Relaxed crystal structures

RhOCl (P63mc), relaxed in r2SCAN:
{"group": "P6_3mc", "cell": {"a": 3.162, "c": 10.602}, "sites": [["Rh", "2b", "1/3", "2/3", 0], ["O", "2a", 0, 0, 0.0898], ["Cl", "2b", "1/3", "2/3", 0.3536]]}

RhOCl (F-43m), relaxed in r2SCAN:
{"group": "F-43m", "cell": {"a": 9.38}, "sites": [["Rh", "16e", 0.1138, 0.1138, 0.1138], ["O", "16e", 0.9019, 0.9019, 0.9019], ["Cl", "16e", 0.3721, 0.3721, 0.3721]]}

RhOF (Pnma), relaxed in r2SCAN:
{"group": "Pnma", "cell": {"a": 10.452, "b": 3.025, "c": 4.602}, "sites": [["Rh", "4c", 0.1227, 0.25, 1.0036], ["O", "4c", 0.9591, 0.25, 0.7879], ["F", "4c", 0.2927, 0.25, 0.247]]}

RhOF (P21/c), relaxed in r2SCAN:
{"group": "P2_1/c", "cell": {"a": 5.291, "b": 4.549, "c": 5.544, "beta": 93.09}, "sites": [["Rh", "4e", 0.2703, 0.0252, 0.1431], ["O", "4e", 0.4461, 0.2579, 0.397], ["F", "4e", 0.0815, 0.7565, 0.3879]]}

RhOF (Pnma), relaxed in r2SCAN:
{"group": "Pnma", "cell": {"a": 10.168, "b": 3.063, "c": 4.364}, "sites": [["Rh", "4c", 0.1435, 0.25, 1.0061], ["F", "4c", 0.9576, 0.25, 0.7576], ["O", "4c", 0.3016, 0.25, 0.2543]]}

RhSF (P63mc), relaxed in r2SCAN:
{"group": "P6_3mc", "cell": {"a": 3.281, "c": 10.337}, "sites": [["Rh", "2b", "1/3", "2/3", 0], ["S", "2a", 0, 0, 0.115], ["F", "2b", "1/3", "2/3", 0.3846]]}

RhSF (P2/m), relaxed in r2SCAN:
{"group": "P2/m", "cell": {"a": 5.593, "b": 3.577, "c": 4.979, "beta": 83.97}, "sites": [["Rh", "1a", 0, 0, 0], ["Rh", "1e", 0.5, 0.5, 0], ["S", "2m", 0.3184, 0, 0.254], ["F", "2n", 0.8104, 0.5, 0.1913]]}

RhSF (C2/m), relaxed in r2SCAN:
{"group": "C2/m", "cell": {"a": 11.494, "b": 3.289, "c": 5.956, "beta": 120.57}, "sites": [["Rh", "4i", 0.2527, 0, 0.2524], ["S", "4i", 0.1336, 0, 0.8098], ["F", "4i", 0.3547, 0, 0.6755]]}

RhSeF (P63mc), relaxed in r2SCAN:
{"group": "P6_3mc", "cell": {"a": 3.398, "c": 10.321}, "sites": [["Rh", "2b", "1/3", "2/3", 0], ["Se", "2a", 0, 0, 0.1255], ["F", "2b", "1/3", "2/3", 0.388]]}

RhSCl (R-3m), relaxed in r2SCAN:
{"group": "R-3m", "cell": {"a": 3.403, "c": 35.39}, "sites": [["Rh", "6c", 0, 0, 0.0753], ["S", "6c", 0, 0, 0.3752], ["Cl", "6c", 0, 0, 0.214]]}

RhSCl (P3m1), relaxed in r2SCAN:
{"group": "P3m1", "cell": {"a": 3.397, "c": 6.129}, "sites": [["Rh", "1a", 0, 0, 0], ["S", "1b", "1/3", "2/3", 0.1936], ["Cl", "1c", "2/3", "1/3", 0.7447]]}
